Relaxed crystal structures

NbSe2 (R3m), relaxed in vdW-DF3-opt2:
{"group": "R3m", "cell": {"a": 3.446, "c": 18.947}, "sites": [["Nb", "3a", 0, 0, 0], ["Se", "3a", 0, 0, 0.2448], ["Se", "3a", 0, 0, 0.4224]]}

NbTeSe (R3m), relaxed in vdW-DF3-opt2:
{"group": "R3m", "cell": {"a": 3.557, "c": 19.699}, "sites": [["Nb", "3a", 0, 0, 0], ["Te", "3a", 0, 0, 0.4308], ["Se", "3a", 0, 0, 0.2524]]}

NbTeSe (P3m1), relaxed in vdW-DF3-opt2:
{"group": "P3m1", "cell": {"a": 3.56, "c": 13.295}, "sites": [["Nb", "1a", 0, 0, 0], ["Te", "1b", "1/3", "2/3", 0.1438], ["Se", "1b", "1/3", "2/3", 0.8797], ["Te", "1a", 0, 0, 0.3944], ["Nb", "1c", "2/3", "1/3", 0.5387], ["Se", "1a", 0, 0, 0.6589]]}

TaNb3Te8 (P-6m2), relaxed in vdW-DF3-opt2:
{"group": "P-6m2", "cell": {"a": 3.669, "c": 26.963}, "sites": [["Ta", "1a", 0, 0, 0], ["Nb", "1d", "1/3", "2/3", 0.5], ["Nb", "2h", "1/3", "2/3", 0.2528], ["Te", "2g", 0, 0, 0.432], ["Te", "2h", "1/3", "2/3", 0.068], ["Te", "2i", "2/3", "1/3", 0.1844], ["Te", "2i", "2/3", "1/3", 0.3203]]}

TaNb3Te8 (P2/m), relaxed in vdW-DF3-opt2:
{"group": "P2/m", "cell": {"a": 12.636, "b": 3.673, "c": 9.267, "beta": 132.44}, "sites": [["Ta", "1a", 0, 0, 0], ["Nb", "1d", 0.5, 0, 0], ["Nb", "2n", 0.2298, 0.5, -0.0035], ["Te", "2m", 0.301, 0, 0.2755], ["Te", "2n", 0.0624, 0.5, 0.2801], ["Te", "2n", 0.5398, 0.5, 0.259], ["Te", "2m", 0.8002, 0, 0.2622]]}

TaNb3Te8 (P-3m1), no spin, relaxed in vdW-DF3-opt2:
{"group": "P-3m1", "cell": {"a": 3.67, "c": 27.225}, "sites": [["Ta", "1a", 0, 0, 0], ["Nb", "1b", 0, 0, 0.5], ["Nb", "2c", 0, 0, 0.2511], ["Te", "2d", "1/3", "2/3", 0.0671], ["Te", "2d", "1/3", "2/3", 0.3184], ["Te", "2d", "1/3", "2/3", 0.5674], ["Te", "2d", "1/3", "2/3", 0.8164]]}

Nb3W2Mo4 (P-3m1), relaxed in vdW-DF3-opt2:
{"group": "P-3m1", "cell": {"a": 4.508, "c": 8.307}, "sites": [["Nb", "1a", 0, 0, 0], ["Nb", "2d", "1/3", "2/3", 0.4397], ["W", "2d", "1/3", "2/3", 0.7814], ["Mo", "2c", 0, 0, 0.3329], ["Mo", "2d", "1/3", "2/3", 0.1105]]}

Hf2NbTc3 (P4/mmm), relaxed in vdW-DF3-opt2:
{"group": "P4/mmm", "cell": {"a": 3.21, "c": 9.686}, "sites": [["Hf", "2g", 0, 0, 0.3325], ["Nb", "1a", 0, 0, 0], ["Tc", "1d", 0.5, 0.5, 0.5], ["Tc", "2h", 0.5, 0.5, 0.1594]]}

NbTeSe (P63mc), relaxed in vdW-DF3-opt2:
{"group": "P6_3mc", "cell": {"a": 3.559, "c": 12.971}, "sites": [["Nb", "2a", 0, 0, 0], ["Te", "2b", "1/3", "2/3", 0.1477], ["Se", "2b", "1/3", "2/3", 0.8769]]}
